Relaxed surfaces of Fe2Cr3O12 (R-3)

Miller indices refer to the conventional cell with roughly a = 8.7 Å, c = 23.0 Å. A slab's termination, or an adsorbate's site, needn't be the most stable one. Unless it was free, the lattice is the bulk crystal's, which may come from another functional.

A (01-12) slab with NH3 added as an adsorbate (Cr12Fe8H3NO48), relaxed in r2SCAN with the first 34 atoms held:
72
Lattice="8.7069 0 0 0 9.1904 0 0 0 27.0394" pbc="T T F"
O 3.532 2.179 5.931
O 0.343 6.523 6.164
O 2.864 6.396 6.978
O 3.595 9.013 7.114
Cr 3.156 1.441 7.254
Cr 1.269 5.967 7.294
O 1.116 4.289 7.355
O 1.49 1.59 7.513
Fe 4.251 7.381 7.808
Fe 0.083 2.791 7.905
O 7.221 4.055 7.99
O 7.444 1.348 8.069
O 5.105 5.621 8.211
O 5.966 8.3 8.273
O 4.014 2.123 8.497
O 0.826 6.638 8.743
Cr 6.818 0.239 9.118
Cr 6.254 4.822 9.068
O 3.584 7.501 9.544
O 0.275 2.939 9.76
O 7.098 5.96 9.9
O 8.05 8.695 9.922
O 5.855 0.964 10.246
O 5.634 3.722 10.154
Fe 4.353 2.27 10.443
O 2.816 3.479 10.527
Fe 0 6.937 10.49
O 3.127 0.704 10.645
Cr 1.219 3.643 10.899
Cr 3.106 8.277 10.905
O 0.84 5.231 11.015
O 1.573 7.827 11.251
O 7.791 7.205 12.202
O 4.096 7.866 12.156
O 0.929 2.921 12.336
O 4.632 2.246 12.4
O 7.158 2.238 13.315
O 7.846 4.835 13.349
Cr 5.616 1.803 13.643
Cr 7.44 6.393 13.562
O 5.591 0.179 13.865
O 5.848 6.535 13.921
Fe 0.005 3.167 14.067
Fe 4.361 7.834 14.146
O 2.856 9.128 14.387
O 3.117 6.35 14.451
O 0.687 1.454 14.723
O 1.584 4.177 14.69
O 8.383 7.059 14.756
O 5.139 2.548 15.025
Cr 1.897 0.665 15.502
Cr 2.486 5.267 15.519
O 7.838 3.577 15.739
O 4.762 7.928 16.06
O 2.772 1.753 16.345
O 3.673 4.473 16.314
O 1.253 8.732 16.534
O 1.544 6.042 16.627
Fe 8.667 7.262 16.584
Fe 4.493 2.713 16.875
O 7.273 8.47 17.04
Cr 7.539 4.132 17.263
O 7.656 5.805 17.299
Cr 5.619 8.607 17.307
O 5.2 1.029 17.454
O 5.986 3.661 17.66
O 8.589 3.512 18.267
H 2.403 3.129 18.525
O 5.243 7.864 18.636
N 3.402 3.052 18.7
H 3.721 3.915 19.125
H 3.552 2.295 19.358

A (01-12) slab with NH3 added as an adsorbate (Cr12Fe8H3NO48), relaxed in HSE06+D4 with the first 34 atoms held:
72
Lattice="8.7069 0 0 0 9.1904 0 0 0 27.0394" pbc="T T F"
O 3.532 2.179 5.931
O 0.343 6.523 6.164
O 2.864 6.396 6.978
O 3.595 9.013 7.114
Cr 3.156 1.441 7.254
Cr 1.269 5.967 7.294
O 1.116 4.289 7.355
O 1.49 1.59 7.513
Fe 4.251 7.381 7.808
Fe 0.083 2.791 7.905
O 7.221 4.055 7.99
O 7.444 1.348 8.069
O 5.105 5.621 8.211
O 5.966 8.3 8.273
O 4.014 2.123 8.497
O 0.826 6.638 8.743
Cr 6.818 0.239 9.118
Cr 6.254 4.822 9.068
O 3.584 7.501 9.544
O 0.275 2.939 9.76
O 7.098 5.96 9.9
O 8.05 8.695 9.922
O 5.855 0.964 10.246
O 5.634 3.722 10.154
Fe 4.353 2.27 10.443
O 2.816 3.479 10.527
Fe 0 6.937 10.49
O 3.127 0.704 10.645
Cr 1.219 3.643 10.899
Cr 3.106 8.277 10.905
O 0.84 5.231 11.015
O 1.573 7.827 11.251
O 7.791 7.205 12.202
O 4.096 7.866 12.156
O 0.925 2.924 12.307
O 4.64 2.252 12.407
O 7.147 2.222 13.297
O 7.817 4.845 13.34
Cr 7.437 6.392 13.539
Cr 5.615 1.813 13.628
O 5.561 0.212 13.864
O 5.869 6.547 13.902
Fe 8.698 3.161 14.054
Fe 4.357 7.83 14.135
O 3.144 6.305 14.411
O 2.807 9.082 14.382
O 0.699 1.446 14.685
O 1.569 4.204 14.652
O 8.376 7.042 14.72
O 5.142 2.569 14.98
Cr 1.878 0.652 15.471
Cr 2.486 5.259 15.47
O 7.842 3.561 15.736
O 4.757 7.917 16.047
O 2.769 1.713 16.288
O 3.634 4.455 16.272
Fe 8.659 7.253 16.548
O 1.221 8.759 16.509
O 1.575 6.061 16.556
Fe 4.495 2.707 16.832
O 7.246 8.443 17.006
Cr 7.528 4.116 17.237
O 7.686 5.767 17.275
Cr 5.612 8.605 17.267
O 5.223 1.018 17.385
O 5.976 3.684 17.617
O 8.538 3.48 18.242
H 2.403 3.109 18.478
O 5.227 7.898 18.593
N 3.397 2.991 18.652
H 3.74 3.818 19.125
H 3.519 2.196 19.268
